Relaxed structures: Fm-3m Rh(100) on Fm-3m SrO(100)

9 cells of Rh(100) on 5 of SrO(100), with [01-1] along [01-3]; the film is strained by +1.1% and +1.1% in the plane and −0.9% along its normal. The learned potential PET-MAD placed the film on the substrate, for up to three pairs of terminations. DFT then relaxed up to 6 Å on each side of the interface, with the rest of the substrate held and the rest of the film rigid, and the same atoms of each slab alone.

The interface (O35Rh63Sr35), relaxed in r2SCAN+rVV10:
133
Lattice="3.6408 7.2816 0 -7.2816 3.6408 0 0 0 43.2" pbc="T T F"
Sr 0 0 6.986
Sr -3.641 3.641 6.986
Sr 0 3.641 6.986
Sr -3.641 7.282 6.986
Sr 0 7.282 6.986
O -1.821 1.816 7.057
O -5.462 5.457 7.057
O -1.822 5.457 7.057
O 1.819 5.457 7.057
O -1.822 9.098 7.057
O -0.001 0.001 9.537
Sr -1.82 1.822 9.536
O -3.642 3.642 9.537
O -0.001 3.642 9.537
Sr -5.461 5.463 9.536
Sr -1.82 5.463 9.536
Sr 1.821 5.463 9.536
O -3.642 7.283 9.537
O -0.001 7.283 9.537
Sr -1.82 9.104 9.536
Sr 0 0 12.117
O -1.82 1.82 12.117
Sr -3.641 3.641 12.117
Sr 0 3.641 12.117
O -5.461 5.461 12.117
O -1.82 5.461 12.117
O 1.82 5.461 12.117
Sr -3.641 7.282 12.117
Sr 0 7.282 12.117
O -1.82 9.102 12.117
O 0 0 14.692
Sr -1.82 1.82 14.692
O -3.641 3.641 14.692
O 0 3.641 14.692
Sr -5.461 5.461 14.692
Sr -1.82 5.461 14.692
Sr 1.82 5.461 14.692
O -3.641 7.282 14.692
O 0 7.282 14.692
Sr -1.82 9.102 14.692
Sr 0 0 17.266
O -1.82 1.82 17.266
Sr -3.641 3.641 17.266
Sr 0 3.641 17.266
O -5.461 5.461 17.266
O -1.82 5.461 17.266
O 1.82 5.461 17.266
Sr -3.641 7.282 17.266
Sr 0 7.282 17.266
O -1.82 9.102 17.266
Sr -1.82 1.824 19.834
O -3.616 3.652 19.819
O 0 3.688 19.849
Sr -5.457 5.462 19.791
O -3.633 7.287 19.841
O 3.617 7.264 19.821
Sr -1.822 9.103 19.825
Sr -1.822 5.454 19.861
Sr 1.831 5.467 19.858
O 0.003 7.239 19.851
O -5.418 5.482 22.16
O -1.855 1.853 22.284
O -1.884 9.062 22.254
Sr -0.008 3.541 22.431
Sr -7.198 3.664 22.419
Sr -3.693 3.651 22.419
Sr -3.665 7.276 22.439
Sr 0.018 7.35 22.418
O -1.772 5.358 22.648
O 1.869 5.575 22.663
Rh -1.652 5.019 24.815
Rh 2 5.929 24.824
Rh -2.789 2.401 25.084
Rh -2.76 8.522 25.091
Rh -0.35 1.225 25.164
Rh 0.849 3.599 25.201
Rh -5.231 3.653 25.181
Rh -4.047 6.059 25.174
Rh -0.384 7.31 25.22
Rh -0.998 3.075 26.908
Rh -3.35 4.234 26.902
Rh 0.225 5.451 26.893
Rh -2.211 6.662 26.925
Rh 1.471 7.843 26.909
Rh -4.593 7.931 26.909
Rh -0.949 9.129 26.946
Rh -3.449 10.302 26.91
Rh -5.847 5.443 26.966
Rh -0.38 1.215 28.798
Rh -2.789 2.42 28.8
Rh -5.222 3.641 28.804
Rh 0.845 3.646 28.784
Rh -1.575 4.86 28.799
Rh -4.016 6.073 28.793
Rh 2.045 6.065 28.8
Rh -0.372 7.278 28.785
Rh -2.789 8.494 28.798
Rh -0.977 3.035 30.691
Rh -3.404 4.248 30.691
Rh -5.832 5.462 30.691
Rh 0.237 5.462 30.691
Rh -2.191 6.675 30.691
Rh -4.618 7.889 30.691
Rh 1.45 7.889 30.691
Rh -0.977 9.103 30.691
Rh -3.404 10.316 30.691
Rh -0.371 1.214 32.567
Rh -2.798 2.428 32.567
Rh -5.225 3.641 32.567
Rh 0.843 3.641 32.567
Rh -1.584 4.855 32.567
Rh -4.011 6.068 32.567
Rh 2.057 6.068 32.567
Rh -0.371 7.282 32.567
Rh -2.798 8.496 32.567
Rh -0.978 3.032 34.443
Rh -3.405 4.246 34.443
Rh -5.832 5.459 34.443
Rh 0.236 5.459 34.443
Rh -2.192 6.673 34.443
Rh -4.619 7.886 34.443
Rh 1.449 7.887 34.443
Rh -0.978 9.1 34.443
Rh -3.405 10.314 34.443
Rh -0.369 1.211 36.222
Rh -2.796 2.425 36.222
Rh -5.223 3.638 36.222
Rh 0.845 3.638 36.222
Rh -1.582 4.852 36.222
Rh -4.01 6.066 36.222
Rh 2.058 6.066 36.222
Rh -0.369 7.279 36.222
Rh -2.796 8.493 36.222

The strained slab of Fm-3m Rh(100) alone (Rh63), relaxed in r2SCAN+rVV10:
63
Lattice="3.6408 7.2816 0 -7.2816 3.6408 0 0 0 25.6" pbc="T T F"
Rh -0.363 1.216 7.219
Rh -2.791 2.43 7.219
Rh -5.218 3.644 7.219
Rh 0.85 3.644 7.219
Rh -1.577 4.857 7.219
Rh -4.004 6.071 7.219
Rh 2.064 6.071 7.219
Rh -0.363 7.285 7.219
Rh -2.791 8.498 7.219
Rh -0.97 3.037 9.027
Rh -3.397 4.251 9.027
Rh -5.825 5.464 9.027
Rh 0.243 5.464 9.027
Rh -2.184 6.678 9.027
Rh -4.611 7.891 9.027
Rh 1.457 7.891 9.027
Rh -0.97 9.105 9.027
Rh -3.397 10.319 9.027
Rh -0.363 1.217 10.9
Rh -2.791 2.43 10.9
Rh -5.218 3.644 10.9
Rh 0.85 3.644 10.9
Rh -1.577 4.857 10.9
Rh -4.004 6.071 10.9
Rh 2.064 6.071 10.9
Rh -0.363 7.285 10.9
Rh -2.791 8.498 10.9
Rh -0.97 3.037 12.799
Rh -3.397 4.251 12.799
Rh -5.825 5.464 12.799
Rh 0.243 5.464 12.799
Rh -2.184 6.678 12.799
Rh -4.611 7.892 12.799
Rh 1.457 7.892 12.799
Rh -0.97 9.105 12.799
Rh -3.397 10.319 12.799
Rh -0.364 1.217 14.675
Rh -2.791 2.43 14.675
Rh -5.218 3.644 14.675
Rh 0.85 3.644 14.675
Rh -1.577 4.858 14.675
Rh -4.004 6.071 14.675
Rh 2.063 6.071 14.675
Rh -0.364 7.285 14.675
Rh -2.791 8.498 14.675
Rh -0.971 3.035 16.552
Rh -3.398 4.248 16.552
Rh -5.825 5.462 16.552
Rh 0.243 5.462 16.552
Rh -2.184 6.676 16.552
Rh -4.612 7.889 16.552
Rh 1.456 7.889 16.552
Rh -0.971 9.103 16.552
Rh -3.398 10.316 16.552
Rh -0.362 1.214 18.33
Rh -2.789 2.427 18.33
Rh -5.216 3.641 18.33
Rh 0.852 3.641 18.33
Rh -1.575 4.855 18.33
Rh -4.003 6.068 18.33
Rh 2.065 6.068 18.33
Rh -0.362 7.282 18.33
Rh -2.789 8.495 18.33
